Relaxed structures from a DFT study of an O vacancy in amorphous In2O3

They can include metastable forms and reference structures, such as a clean host or a free molecule. Learned potentials proposed many of the starting structures, and made any amorphous part.

A periodic cell (In72O107), relaxed in r2SCAN:
179
Lattice="13.5936 0 0 0 13.5936 0 0 0 13.5936" pbc="T T T"
O 6.279 3.686 0.043
O 9.816 4.421 0.017
O 3.638 2.893 0.23
In 10.784 8.893 0.189
O 3.47 11.522 0.202
O 0.097 12.351 0.251
In 11.652 12.981 0.333
In 7.272 10.125 0.513
O 8.223 11.88 0.452
O 12.767 4.683 0.707
O 1.178 6.696 0.711
O 4.03 8.584 0.708
In 5.683 7.27 0.75
O 9.66 0.34 0.952
O 12.052 1.473 0.955
In 7.948 4.76 1.031
O 11.859 7.196 1.096
O 5.45 0.699 1.232
In 4.639 4.45 1.285
O 13.451 9.668 1.432
In 2.364 9.881 1.521
O 2.49 0.127 1.575
In 0.434 0.898 1.607
In 10.943 5.358 1.57
In 1.123 4.757 1.717
O 1.301 2.775 1.765
O 7.006 8.529 1.816
In 4.375 12.483 1.85
In 10.15 2.083 2.004
O 8.197 2.894 2.128
O 6.212 5.638 2.113
O 9.146 6.244 2.142
O 10.224 9.537 2.099
In 3.22 1.959 2.226
O 5.977 11.001 2.178
In 9.164 12.225 2.239
In 13.576 7.663 2.288
O 11.286 12.206 2.428
O 3.08 5.179 2.471
In 6.634 1.654 2.734
O 11.014 3.773 2.905
In 12.081 10.265 2.902
O 4.982 2.951 3.005
In 8.879 8.129 2.953
O 3.169 11.075 3.008
O 1.834 8.492 3.089
O 7.937 0.07 3.33
O 0.54 5.885 3.407
O 13.484 0.72 3.536
In 5.707 9.21 3.471
O 8.411 10.918 3.731
O 4.67 7.443 3.838
O 4.897 13.278 3.813
In 2.764 6.694 3.93
O 12.637 8.502 4.032
In 6.624 12.087 4.003
O 10.505 1.3 4.111
O 2.568 2.179 4.205
In 6.273 6.064 4.163
In 11.95 13.161 4.233
O 7.27 7.957 4.381
O 13.219 11.228 4.461
In 11.323 3.138 4.815
O 9.879 8.513 4.844
In 0.924 9.246 4.899
In 3.601 11.913 4.9
In 4.066 3.252 5.039
O 5.419 10.578 5.033
O 8.075 5.471 5.144
In 0.88 1.527 5.219
In 8.869 0.465 5.278
O 13.303 3.329 5.311
O 7.274 1.93 5.444
In 0.607 5.184 5.381
In 9.414 10.516 5.529
O 10.372 12.408 5.518
O 5.47 4.684 5.594
O 2.697 4.922 5.614
O 2.066 13.245 5.603
O 1.66 7.387 5.681
In 11.592 8.081 5.982
O 2.22 10.563 6.014
O 7.298 12.655 5.998
O 12.857 0.144 6.08
In 8.447 7.338 6.136
In 7.351 3.888 6.209
In 0.531 11.961 6.252
O 10.408 3.777 6.525
O 12.814 6.265 6.483
O 4.476 1.9 6.608
O 13.243 9.223 6.695
O 7.916 9.517 6.72
In 6.105 0.663 6.861
O 4.617 12.473 6.894
In 6.276 10.959 7.002
O 10.265 6.95 7.207
O 10.61 9.96 7.247
In 3.046 0.417 7.341
O 9.414 0.7 7.297
O 1.473 1.828 7.263
In 11.371 13.3 7.485
In 3.437 5.275 7.599
In 0.654 7.578 7.62
In 11.459 5.235 7.757
O 7.385 6.756 7.848
In 3.143 10.437 7.96
O 13.046 11.83 8.04
In 9.767 2.63 8.213
O 7.726 3.573 8.224
O 5.076 9.735 8.211
O 11.691 1.649 8.449
O 4.127 7.019 8.457
In 8.957 9.681 8.571
In 12.278 9.951 8.639
O 2.327 12.285 8.612
O 1.653 6.041 8.68
O 1.782 9.088 8.737
O 7.6 11.404 8.683
O 6.789 0.753 8.833
In 0.167 2.251 8.771
O 13.074 4.226 8.769
In 5.928 7.845 8.899
O 12.605 7.898 9.008
O 3.892 1.02 9.149
In 8.559 13.244 9.13
In 3.889 3.073 9.205
O 10.146 4.518 9.257
In 8.187 5.465 9.312
O 10.604 12.594 9.327
In 2.637 7.584 9.885
O 7.477 8.975 9.945
In 0.54 12.341 9.874
O 9.241 1.522 10.03
O 10.478 9.565 10.029
O 1.925 3.123 10.119
O 13.461 0.678 10.181
In 7.213 2.312 10.249
In 0.609 4.971 10.36
In 3.657 13.07 10.425
In 11.345 1.038 10.508
O 6.521 6.452 10.457
In 11.333 7.594 10.593
In 6.779 10.869 10.672
O 12.847 10.908 10.728
O 9.471 6.644 10.84
O 4.809 11.437 10.818
O 5.268 3.187 10.892
O 8.01 4.137 11.051
O 8.48 12.043 11.132
In 10.671 11.372 11.158
O 12.13 5.7 11.291
O 2.01 12.079 11.335
O 1.394 6.707 11.426
O 3.851 8.284 11.364
In 10.194 4.5 11.494
O 11.478 2.811 11.61
In 7.863 7.743 11.702
In 6.076 4.958 11.902
O 7.043 1.056 12.011
O 3.57 0.793 12.12
O 10.718 13.357 12.065
In 2.257 2.584 12.192
O 12.303 8.386 12.331
In 4.014 10.11 12.347
O 0.828 4.141 12.351
O 6.19 9.677 12.411
In 8.582 13.486 12.727
In 13.466 10.307 12.822
In 13.194 6.43 12.933
O 0.803 1.318 13.027
In 5.339 1.78 12.988
In 2.762 7.327 13.001
O 8.87 8.991 13.024
In 12.857 2.902 13.13
O 1.805 9.456 13.075
O 4.394 5.893 13.229
O 7.194 6.369 13.173
O 11.341 10.903 13.158
In 2.031 13.064 13.152

A periodic cell (In72O107), relaxed in HSE06:
179
Lattice="13.5936 0 0 0 13.5936 0 0 0 13.5936" pbc="T T T"
O 6.265 3.703 0.033
O 3.636 2.891 0.235
O 3.51 11.521 0.19
In 10.859 8.918 0.252
O 0.086 12.357 0.298
In 11.63 12.964 0.352
In 7.367 10.095 0.516
O 8.234 11.886 0.469
O 12.767 4.643 0.707
O 1.153 6.68 0.689
In 5.696 7.262 0.747
O 4.059 8.574 0.676
O 9.639 0.355 0.97
O 12.05 1.449 0.963
In 7.944 4.765 0.998
O 11.821 7.111 1.076
O 5.491 0.665 1.169
In 4.621 4.461 1.266
O 13.023 9.57 1.343
In 2.526 9.859 1.51
O 2.505 0.135 1.564
In 0.428 0.888 1.618
In 10.926 5.304 1.554
In 1.104 4.756 1.723
O 1.289 2.775 1.766
O 7.008 8.52 1.807
In 4.41 12.483 1.841
In 10.16 2.064 2.026
O 8.219 2.905 2.075
O 6.197 5.635 2.104
O 10.113 9.502 2.126
In 3.192 1.968 2.236
O 9.134 6.176 2.164
In 13.52 7.675 2.235
O 6.02 11.016 2.193
In 9.1 12.288 2.271
O 3.067 5.206 2.45
O 11.215 12.201 2.451
In 6.643 1.687 2.592
O 11.014 3.748 2.911
O 4.973 2.919 2.964
In 8.866 8.044 2.954
O 1.753 8.541 3.013
In 11.938 10.239 2.961
O 3.203 11.067 2.989
O 7.878 0.141 3.364
O 0.549 5.908 3.39
O 13.489 0.692 3.546
In 5.759 9.239 3.471
O 4.663 7.483 3.792
O 8.397 11.046 3.811
O 4.827 13.248 3.804
In 2.746 6.759 3.854
O 12.605 8.47 4.014
In 6.579 12.144 4.046
O 10.503 1.294 4.123
In 6.254 6.086 4.145
O 2.561 2.21 4.209
In 11.931 13.154 4.232
O 7.266 7.968 4.375
O 13.122 11.21 4.462
In 11.361 3.117 4.811
O 9.875 8.524 4.844
In 0.868 9.228 4.87
In 3.562 11.872 4.888
In 4.081 3.238 5.043
O 5.444 10.581 5.025
O 8.076 5.55 5.127
In 0.893 1.511 5.224
In 8.868 0.465 5.298
O 13.336 3.328 5.277
In 0.654 5.18 5.356
O 5.523 4.638 5.517
In 9.421 10.514 5.541
O 10.348 12.424 5.545
O 7.403 2.013 5.56
O 1.662 7.386 5.612
O 2.042 13.225 5.6
O 2.716 4.89 5.675
In 11.597 8.012 5.945
O 2.13 10.545 5.956
O 12.834 0.131 6.075
In 8.457 7.377 6.146
O 7.162 12.759 6.056
In 7.425 3.98 6.206
In 0.492 11.953 6.227
O 4.484 1.769 6.512
O 10.454 3.75 6.519
O 12.863 6.23 6.486
O 13.203 9.176 6.663
O 7.916 9.547 6.73
In 6.24 0.865 6.943
O 4.396 12.177 6.945
In 6.247 10.96 7.014
O 10.298 6.892 7.145
In 3.056 0.355 7.334
O 9.407 0.689 7.322
O 1.473 1.767 7.276
O 10.577 9.962 7.258
In 11.368 13.309 7.497
In 0.671 7.591 7.597
In 3.397 5.223 7.665
In 11.5 5.198 7.743
O 7.431 6.777 7.861
In 3.18 10.5 7.885
O 13.034 11.807 8.031
In 9.773 2.629 8.208
O 7.762 3.615 8.207
O 5.092 9.669 8.202
O 11.691 1.647 8.454
O 4.184 6.896 8.578
O 1.879 9.065 8.636
In 8.943 9.728 8.586
In 12.247 9.949 8.6
O 1.646 6.058 8.666
O 7.589 11.435 8.687
O 2.287 12.294 8.663
In 0.176 2.227 8.771
O 13.104 4.198 8.789
O 6.824 0.803 8.904
In 5.956 7.837 8.898
O 12.635 7.937 9.014
O 3.943 0.983 9.114
O 10.174 4.516 9.242
In 8.574 13.255 9.159
In 3.896 3.03 9.259
In 8.226 5.476 9.312
O 10.607 12.607 9.335
In 2.658 7.603 9.865
In 0.524 12.333 9.887
O 9.265 1.539 10.03
O 7.498 8.995 9.965
O 10.487 9.592 10.016
O 1.949 3.1 10.149
O 13.444 0.668 10.173
In 7.267 2.334 10.319
In 0.634 4.965 10.362
In 3.627 13.069 10.425
In 11.349 1.054 10.52
O 6.575 6.47 10.468
In 11.368 7.625 10.595
In 6.798 10.885 10.675
O 9.516 6.658 10.806
O 12.855 10.92 10.758
O 4.842 11.48 10.823
O 5.301 3.192 10.91
O 8.039 4.164 11.048
O 8.485 12.062 11.132
In 10.693 11.391 11.151
O 12.152 5.713 11.272
O 1.436 6.693 11.4
O 3.772 8.364 11.393
O 1.997 12.107 11.36
In 10.234 4.516 11.475
O 11.484 2.815 11.624
In 7.933 7.739 11.7
In 6.09 4.983 11.893
O 3.566 0.809 12.104
O 7.08 1.089 12.056
O 10.714 13.379 12.078
In 2.242 2.578 12.219
O 0.814 4.122 12.338
O 12.302 8.373 12.335
In 4.107 10.145 12.345
O 6.237 9.73 12.428
In 8.591 13.478 12.74
In 13.17 6.406 12.933
In 13.431 10.319 12.858
O 0.803 1.311 13.046
In 5.326 1.789 12.961
In 2.739 7.347 12.992
O 8.93 8.952 13.047
In 12.858 2.879 13.136
O 11.307 10.935 13.134
O 4.395 5.916 13.223
O 7.199 6.383 13.164
O 1.722 9.453 13.214
In 2.025 13.055 13.172
O 9.805 4.459 13.568

A periodic cell (In72O107), relaxed in r2SCAN:
179
Lattice="13.5936 0 0 0 13.5936 0 0 0 13.5936" pbc="T T T"
O 3.607 2.879 0.225
In 10.83 8.874 0.208
O 3.429 11.545 0.233
O 0.1 12.4 0.351
In 11.616 12.937 0.369
In 7.482 10.325 0.571
O 12.741 4.677 0.688
O 1.163 6.722 0.709
In 5.748 7.33 0.715
O 4.036 8.597 0.749
O 9.481 0.231 0.768
O 11.96 1.428 0.959
In 7.951 4.736 0.973
O 5.613 0.513 1.129
O 11.87 7.168 1.092
In 4.685 4.421 1.232
O 13.472 9.681 1.467
In 2.329 9.889 1.546
O 2.524 0.223 1.597
In 0.402 0.86 1.605
In 1.1 4.754 1.634
In 10.925 5.33 1.564
O 1.2 2.773 1.843
O 7.07 8.593 1.766
In 4.345 12.502 1.874
In 10.078 1.978 1.971
O 8.171 2.838 2.041
O 6.243 5.644 2.034
O 9.137 6.221 2.13
O 10.295 9.465 2.134
In 9.019 12.046 2.054
O 5.929 11.009 2.199
O 3.059 5.172 2.28
In 13.568 7.671 2.29
In 3.125 2.076 2.373
O 11.155 12.209 2.414
In 6.604 1.583 2.671
O 4.991 2.897 2.845
O 10.965 3.71 2.858
In 8.884 8.116 2.944
In 12.082 10.28 2.927
O 3.069 11.11 3.013
O 1.859 8.432 3.133
O 7.943 0.021 3.295
O 0.544 5.887 3.37
In 5.739 9.189 3.433
O 13.455 0.718 3.535
In 2.815 6.615 3.781
O 4.707 7.401 3.809
O 8.387 10.888 3.796
O 4.877 13.252 3.825
In 6.606 12.064 4.01
O 10.465 1.27 4.074
In 6.348 6.029 4.078
O 12.719 8.499 4.075
In 11.895 13.162 4.21
O 2.531 2.34 4.347
O 7.287 7.941 4.362
O 13.063 11.303 4.459
In 11.266 3.107 4.773
O 9.896 8.505 4.849
In 3.58 11.865 4.902
In 1.018 9.121 4.973
O 5.416 10.529 5.015
O 8.16 5.5 5.124
In 0.861 1.484 5.232
In 8.868 0.405 5.251
In 0.534 5.105 5.287
O 2.639 5.053 5.321
O 13.229 3.277 5.363
O 5.597 4.559 5.35
O 7.386 1.93 5.481
In 3.975 3.282 5.461
In 9.412 10.503 5.546
O 10.348 12.418 5.58
O 2.019 13.204 5.589
O 1.907 7.426 5.966
In 11.606 8.079 5.976
O 2.152 10.547 6.003
O 7.235 12.642 6.037
O 12.821 0.158 6.073
In 8.464 7.348 6.133
In 7.432 3.908 6.158
In 0.465 11.924 6.209
O 4.484 1.489 6.383
O 10.381 3.748 6.506
O 12.871 6.275 6.458
O 13.228 9.257 6.686
O 7.912 9.506 6.751
In 6.249 0.729 6.887
In 6.247 10.902 7.006
O 4.422 12.141 6.972
In 3.161 5.93 7.205
O 10.303 6.919 7.191
In 3.038 0.295 7.346
O 9.373 0.699 7.333
O 1.515 1.792 7.265
O 10.581 9.953 7.268
O 3.903 4.04 7.53
In 11.347 13.288 7.474
In 11.473 5.204 7.706
In 0.59 7.666 7.716
O 7.415 6.776 7.855
In 3.185 10.485 7.932
O 13.029 11.854 8.039
In 9.751 2.616 8.22
O 7.74 3.554 8.203
O 5.092 9.652 8.223
O 11.669 1.654 8.443
O 4.159 6.957 8.646
In 8.929 9.698 8.603
In 0.177 2.274 8.707
O 1.611 6.136 8.722
In 12.216 10.019 8.656
O 7.573 11.413 8.746
O 2.296 12.288 8.686
O 13.086 4.237 8.75
O 1.824 9.146 8.771
O 6.815 0.764 8.86
In 5.96 7.853 8.938
O 12.567 7.981 9.029
O 3.935 0.965 9.121
In 8.568 13.228 9.13
In 3.804 3.004 9.237
O 10.159 4.489 9.233
In 8.204 5.471 9.297
O 10.589 12.55 9.315
In 0.525 12.352 9.885
In 2.652 7.66 9.958
O 7.485 9.015 10.018
O 13.518 0.726 10.14
O 1.916 3.173 10.124
O 10.457 9.584 10.055
O 9.225 1.422 10.22
In 7.145 2.384 10.191
In 0.614 5.001 10.357
In 3.621 13.043 10.44
In 11.435 1.057 10.483
O 6.586 6.486 10.462
In 11.334 7.627 10.616
O 5.241 3.33 10.739
O 12.83 10.933 10.747
O 9.503 6.634 10.82
In 6.796 10.909 10.759
O 4.811 11.44 10.866
O 8.021 4.144 11.019
In 10.663 11.37 11.195
O 12.157 5.721 11.261
O 8.504 12.083 11.28
O 3.895 8.321 11.438
O 1.952 12.107 11.389
In 10.207 4.52 11.467
O 1.42 6.718 11.456
O 11.463 2.813 11.612
In 7.931 7.756 11.719
O 6.946 1.128 11.916
In 6.059 5.005 11.867
O 10.86 13.374 12.027
O 3.542 0.817 12.094
In 2.233 2.602 12.213
O 12.338 8.401 12.336
In 8.761 0.315 12.374
O 0.805 4.15 12.363
In 4.092 10.124 12.451
O 6.27 9.804 12.557
In 13.496 10.329 12.825
In 13.202 6.442 12.92
O 0.764 1.342 13.042
In 5.301 1.732 13.046
In 2.789 7.333 13.041
O 8.964 9.048 12.966
In 12.818 2.888 13.15
O 7.239 6.377 13.149
O 1.8 9.454 13.106
O 4.446 5.927 13.204
O 11.367 10.9 13.182
In 2.037 13.098 13.19
O 6.281 3.67 13.541
O 9.819 4.427 13.567

A periodic cell (In72O107), relaxed in HSE06:
179
Lattice="13.5936 0 0 0 13.5936 0 0 0 13.5936" pbc="T T T"
O 3.616 2.887 0.183
In 10.839 8.875 0.221
O 3.428 11.545 0.227
O 0.092 12.404 0.34
In 11.617 12.934 0.374
In 7.506 10.309 0.597
O 12.755 4.655 0.688
O 1.161 6.708 0.702
In 5.75 7.323 0.724
O 4.039 8.587 0.743
O 9.484 0.237 0.773
In 7.955 4.75 0.94
O 11.969 1.425 0.956
O 5.62 0.471 1.081
O 11.879 7.145 1.09
In 4.687 4.417 1.195
In 10.93 5.315 1.547
O 13.435 9.667 1.485
O 2.528 0.236 1.589
In 0.411 0.885 1.613
In 1.103 4.749 1.64
In 2.338 9.867 1.553
O 7.071 8.58 1.778
O 1.237 2.777 1.874
In 4.338 12.478 1.872
In 10.099 1.969 1.973
O 8.203 2.836 1.969
O 6.243 5.634 2.028
O 9.148 6.194 2.139
In 9.001 12.059 2.067
O 10.308 9.415 2.152
O 5.918 10.992 2.228
O 3.07 5.167 2.258
In 13.57 7.666 2.284
In 3.144 2.067 2.391
O 11.137 12.201 2.409
In 6.64 1.582 2.54
O 5.023 2.861 2.739
O 10.964 3.704 2.852
In 8.894 8.077 2.944
In 12.068 10.269 2.938
O 3.028 11.111 2.999
O 1.864 8.406 3.144
O 7.908 0.046 3.3
O 0.56 5.884 3.365
O 13.457 0.695 3.533
In 5.775 9.183 3.459
In 2.842 6.595 3.753
O 4.722 7.397 3.815
O 8.382 10.946 3.831
O 4.827 13.211 3.818
In 6.579 12.08 4.019
O 10.457 1.27 4.07
In 6.343 6.015 4.072
O 12.736 8.48 4.075
In 11.876 13.161 4.206
O 2.566 2.32 4.371
O 7.304 7.922 4.359
O 12.987 11.306 4.474
In 11.292 3.093 4.755
O 9.895 8.518 4.857
In 3.551 11.839 4.89
In 1.023 9.064 4.993
O 5.414 10.523 5.017
In 0.87 1.464 5.223
O 8.12 5.508 5.155
In 8.856 0.402 5.254
O 13.258 3.271 5.303
O 5.582 4.518 5.316
In 0.543 5.102 5.273
O 2.638 5.079 5.327
O 7.426 1.942 5.55
In 3.94 3.284 5.535
In 9.405 10.508 5.556
O 10.325 12.432 5.585
O 2.003 13.182 5.601
In 11.613 8.044 5.945
O 1.91 7.429 6.025
O 2.109 10.533 5.986
O 7.187 12.669 6.047
O 12.803 0.151 6.064
In 8.472 7.356 6.138
In 7.401 3.915 6.164
In 0.435 11.914 6.188
O 4.487 1.496 6.442
O 10.449 3.725 6.497
O 12.896 6.251 6.462
O 13.199 9.225 6.678
O 7.903 9.531 6.762
In 6.27 0.769 6.91
In 6.227 10.91 7.005
O 4.372 12.097 6.955
O 10.328 6.882 7.131
In 3.134 5.951 7.231
O 9.378 0.701 7.337
O 1.496 1.757 7.264
O 10.542 9.972 7.288
In 3.032 0.267 7.35
In 11.342 13.301 7.474
O 3.856 4.057 7.557
In 11.494 5.183 7.694
In 0.572 7.674 7.744
O 7.448 6.816 7.875
In 3.167 10.474 7.913
O 13.024 11.841 8.028
In 9.755 2.623 8.198
O 7.765 3.587 8.19
O 5.081 9.645 8.205
O 11.662 1.657 8.448
In 8.903 9.739 8.619
In 12.179 10.029 8.637
In 0.174 2.261 8.705
O 1.602 6.153 8.743
O 4.165 6.957 8.662
O 2.292 12.267 8.7
O 13.104 4.222 8.765
O 1.84 9.13 8.768
O 7.557 11.441 8.76
O 6.833 0.803 8.872
In 5.965 7.862 8.934
O 12.554 8.015 9.04
O 3.908 0.945 9.128
In 8.57 13.247 9.131
In 3.819 2.98 9.242
O 10.172 4.495 9.214
In 8.222 5.482 9.289
O 10.585 12.565 9.312
In 0.517 12.351 9.88
In 2.66 7.665 9.967
O 7.473 9.038 10.034
O 13.494 0.718 10.123
O 1.946 3.171 10.134
O 10.444 9.608 10.06
O 9.231 1.43 10.211
In 7.178 2.401 10.212
In 0.635 4.992 10.36
In 3.607 13.031 10.45
In 11.422 1.069 10.483
O 6.602 6.498 10.457
In 11.344 7.653 10.63
O 5.277 3.354 10.695
O 9.522 6.654 10.796
In 6.802 10.931 10.779
O 12.831 10.945 10.754
O 4.824 11.46 10.891
O 8.044 4.168 11.003
In 10.682 11.39 11.189
O 12.165 5.743 11.263
O 8.509 12.095 11.286
In 10.228 4.537 11.445
O 1.932 12.147 11.391
O 1.441 6.707 11.461
O 3.86 8.36 11.457
O 11.454 2.817 11.617
In 7.955 7.751 11.708
In 6.066 5.019 11.85
O 6.974 1.163 11.939
O 10.858 13.384 12.033
O 3.541 0.816 12.088
In 2.23 2.597 12.21
O 0.79 4.129 12.337
In 8.761 0.302 12.388
O 12.333 8.401 12.353
In 4.133 10.135 12.474
O 6.287 9.854 12.581
In 13.485 10.338 12.843
In 13.204 6.438 12.922
In 5.291 1.723 13.031
In 2.788 7.342 13.043
O 8.97 9.005 12.992
O 0.768 1.356 13.063
In 12.817 2.885 13.134
O 7.228 6.394 13.138
O 4.453 5.943 13.196
O 1.767 9.454 13.152
O 11.362 10.902 13.177
In 2.032 13.099 13.199
O 6.283 3.683 13.511
O 9.821 4.491 13.532
